Relaxed surfaces of NiAlGe (F-43m)

Miller indices refer to the conventional cell with roughly a = 5.6 Å. A slab's termination, or an adsorbate's site, needn't be the most stable one. Unless it was free, the lattice is the bulk crystal's, which may come from another functional.

A (111) slab (5 Al, 5 Ge and 5 Ni atoms), relaxed in r2SCAN with the first 5 atoms held:
15
Lattice="3.9535 0 0 -1.9767 3.4238 0 0 0 28.5059" pbc="T T F"
Ge 1.977 1.141 11.832
Al 0 2.283 13.446
Ni 1.977 1.141 14.253
Ge 0 0 15.06
Al 1.977 1.141 16.674
Al 1.977 1.141 7.141
Ni 0 0 7.846
Ge 0 2.283 8.576
Al 0 0 10.255
Ni 0 2.283 11.039
Ni 0 0 17.471
Ge 0 2.283 18.329
Al 0 0 19.916
Ni 0 2.283 20.749
Ge 1.977 1.141 21.426

A (110) slab (8 Al, 8 Ge and 8 Ni atoms), relaxed in r2SCAN:
24
Lattice="3.9535 0 0 0 5.591 0 0 0 27.8171" pbc="T T F"
Ge 1.977 4.204 7.003
Ni 0 5.533 7.035
Al 1.977 1.385 7.055
Ge 0 1.401 8.947
Ni 1.977 2.803 8.992
Al 0 4.189 8.978
Ni 0 0.01 10.95
Al 1.977 1.392 10.953
Ge 1.977 4.211 10.952
Ge 0 1.408 12.922
Ni 1.977 2.806 12.908
Al 0 4.204 12.929
Ni 0 0.01 14.909
Al 1.977 1.409 14.888
Ge 1.977 4.204 14.895
Ge 0 1.415 16.865
Ni 1.977 2.806 16.867
Al 0 4.188 16.865
Ni 0 0.007 18.825
Al 1.977 1.393 18.84
Ge 1.977 4.196 18.87
Ge 0 1.409 20.815
Ni 1.977 2.738 20.782
Al 0 4.18 20.762

A (331) slab (10 Al, 10 Ge and 10 Ni atoms), relaxed in r2SCAN with the first 12 atoms held:
30
Lattice="3.9535 0 0 1.9767 8.6164 0 0 0 26.1654" pbc="T T F"
Al 1.977 2.267 10.838
Ni 3.953 0.907 11.159
Ge 3.953 8.163 11.479
Al 3.953 5.442 12.121
Ni 1.977 4.081 12.441
Ge 3.953 2.721 12.762
Al 0 0 13.403
Ni 3.953 7.256 13.724
Ge 1.977 5.895 14.045
Al 1.977 3.174 14.686
Ni 3.953 1.814 15.007
Ge 1.977 0.453 15.327
Al 1.975 1.222 7.203
Ni 1.975 8.49 7.382
Ge 3.952 7.164 7.617
Al 3.952 4.54 8.265
Ni 1.975 3.166 8.61
Ge 3.952 1.825 8.85
Al 1.976 7.675 9.576
Ni 3.953 6.337 9.915
Ge 1.976 4.981 10.169
Al 3.955 6.362 15.985
Ni 1.978 4.997 16.245
Ge 3.955 3.646 16.616
Al 3.955 0.881 17.259
Ni 3.955 8.146 17.607
Ge 1.979 6.807 17.884
Al 1.979 4.126 18.469
Ni 3.956 2.707 18.8
Ge 1.979 1.443 19.049

A (100) slab (12 Al, 12 Ge and 12 Ni atoms), relaxed in r2SCAN:
36
Lattice="5.591 0 0 0 5.591 0 0 0 30.7531" pbc="T T F"
Ni 0 0 7.238
Ge 4.164 1.427 8.338
Ge 1.427 4.164 8.338
Al 1.446 1.446 8.443
Al 4.145 4.145 8.443
Ni 2.796 0 9.778
Ni 0 2.796 9.778
Al 4.195 1.396 11.144
Al 1.396 4.195 11.144
Ge 1.395 1.395 11.183
Ge 4.196 4.196 11.183
Ni 0 0 12.573
Ni 2.796 2.796 12.562
Al 1.4 1.4 13.989
Ge 4.193 1.398 13.989
Ge 1.398 4.193 13.989
Al 4.191 4.191 13.989
Ni 2.796 0 15.377
Ni 0 2.796 15.377
Ge 1.398 1.398 16.764
Al 4.195 1.396 16.764
Al 1.396 4.195 16.764
Ge 4.193 4.193 16.764
Ni 0 0 18.191
Ni 2.796 2.796 18.18
Al 1.4 1.4 19.609
Ge 4.191 1.4 19.57
Ge 1.4 4.191 19.57
Al 4.191 4.191 19.609
Ni 2.796 0 20.975
Ni 0 2.796 20.975
Al 4.242 1.35 22.31
Al 1.35 4.242 22.31
Ge 1.368 1.368 22.415
Ge 4.223 4.223 22.415
Ni 2.796 2.796 23.515
